Relaxed structures: Pt(111) on ZnO(10−10) (wurtzite structure)

The metal film is strained to fit the substrate, and the learned potential PET-MAD placed it. DFT then relaxed the substrate's upper half and the film's two nearest planes, with the rest of the film rigid.

The substrate's slab alone (36 O and 36 Zn atoms), relaxed in r2SCAN+rVV10:
72
Lattice="6.4503 5.1955 0 -6.4503 10.391 0 0 0 26.594" pbc="T T F"
O 0 1.986 5.5
O -3.225 7.181 5.5
O 0 7.181 5.5
O 3.226 7.181 5.5
O -3.225 12.377 5.5
O 0 12.377 5.5
Zn -0.003 0.167 5.771
Zn -3.228 5.362 5.771
Zn -0.003 5.362 5.771
Zn 3.222 5.362 5.771
Zn -3.228 10.557 5.771
Zn -0.003 10.558 5.771
Zn 1.613 2.583 6.318
Zn -1.612 7.779 6.318
Zn 1.613 7.779 6.318
Zn 4.839 7.779 6.318
Zn -1.612 12.974 6.318
Zn 1.613 12.974 6.318
O -1.615 4.55 6.381
O 1.61 4.55 6.381
O 4.835 4.55 6.381
O -4.84 9.746 6.381
O -1.615 9.746 6.381
O 1.61 9.746 6.381
O 1.612 1.973 8.28
Zn -1.613 5.197 8.28
Zn 1.612 5.197 8.28
Zn 4.838 5.197 8.28
O -1.613 7.169 8.28
O 1.612 7.169 8.28
O 4.838 7.169 8.28
Zn -4.838 10.393 8.28
Zn -1.613 10.393 8.28
Zn 1.612 10.393 8.28
O -1.613 12.364 8.28
O 1.612 12.364 8.28
Zn -0.001 2.618 9.129
Zn 3.224 2.618 9.129
Zn -3.226 7.813 9.129
Zn -0.001 7.813 9.129
Zn 3.224 7.813 9.129
Zn -0.001 13.009 9.129
O -0.001 4.583 9.18
O 3.225 4.583 9.18
O -3.226 9.779 9.18
O -0.001 9.778 9.18
O 3.225 9.778 9.18
O -0.001 14.974 9.18
O 0 1.987 11.044
O -3.225 7.182 11.044
O 0 7.182 11.044
O 3.225 7.182 11.044
O -3.225 12.378 11.044
O 0 12.378 11.044
Zn -0.001 0.02 11.136
Zn -3.226 5.216 11.136
Zn -0.001 5.216 11.136
Zn 3.224 5.216 11.136
Zn -3.226 10.411 11.136
Zn -0.001 10.411 11.136
Zn -1.613 2.797 11.659
Zn 1.613 2.797 11.659
Zn -4.838 7.993 11.659
Zn -1.613 7.993 11.659
Zn 1.613 7.993 11.659
Zn -1.613 13.188 11.659
O -1.613 4.617 11.955
O 1.612 4.617 11.955
O 4.837 4.617 11.955
O -4.838 9.812 11.955
O -1.613 9.812 11.955
O 1.612 9.812 11.955

The strained film alone (60 Pt atoms), relaxed in r2SCAN+rVV10:
60
Lattice="6.4503 5.1955 0 -6.4503 10.391 0 0 0 26.594" pbc="T T F"
Pt 0.172 1.35 14.289
Pt 2.322 3.082 14.289
Pt -0.258 4.121 14.289
Pt 4.472 4.813 14.289
Pt -2.838 5.16 14.289
Pt 1.892 5.853 14.289
Pt -0.688 6.892 14.289
Pt 4.042 7.584 14.289
Pt -3.268 7.931 14.289
Pt 1.462 8.623 14.289
Pt -1.118 9.663 14.289
Pt -3.698 10.702 14.289
Pt 1.032 11.394 14.289
Pt -1.548 12.434 14.289
Pt 0.602 14.165 14.289
Pt 1.775 1.569 16.557
Pt -0.805 2.608 16.557
Pt 3.926 3.301 16.557
Pt 1.345 4.34 16.557
Pt 6.076 5.032 16.557
Pt -1.235 5.379 16.557
Pt 3.496 6.071 16.557
Pt -3.815 6.418 16.557
Pt 0.915 7.111 16.557
Pt -1.665 8.15 16.557
Pt 3.066 8.842 16.557
Pt -4.245 9.189 16.557
Pt 0.485 9.881 16.557
Pt -2.095 10.921 16.557
Pt 0.055 12.652 16.557
Pt 0.785 2.837 18.793
Pt -1.795 3.876 18.793
Pt 2.935 4.569 18.793
Pt 0.355 5.608 18.793
Pt 5.085 6.301 18.793
Pt -2.225 6.647 18.793
Pt 2.505 7.34 18.793
Pt -0.075 8.379 18.793
Pt -2.655 9.418 18.793
Pt 2.075 10.111 18.793
Pt -5.235 10.457 18.793
Pt -0.505 11.15 18.793
Pt -3.085 12.189 18.793
Pt 1.645 12.882 18.793
Pt -0.935 13.921 18.793
Pt 0.212 1.336 21.06
Pt 2.362 3.068 21.06
Pt -0.218 4.107 21.06
Pt 4.512 4.8 21.06
Pt -2.798 5.146 21.06
Pt 1.932 5.839 21.06
Pt -0.648 6.878 21.06
Pt 4.082 7.571 21.06
Pt -3.228 7.917 21.06
Pt 1.502 8.61 21.06
Pt -1.078 9.649 21.06
Pt -3.658 10.688 21.06
Pt 1.072 11.381 21.06
Pt -1.508 12.42 21.06
Pt 0.642 14.152 21.06
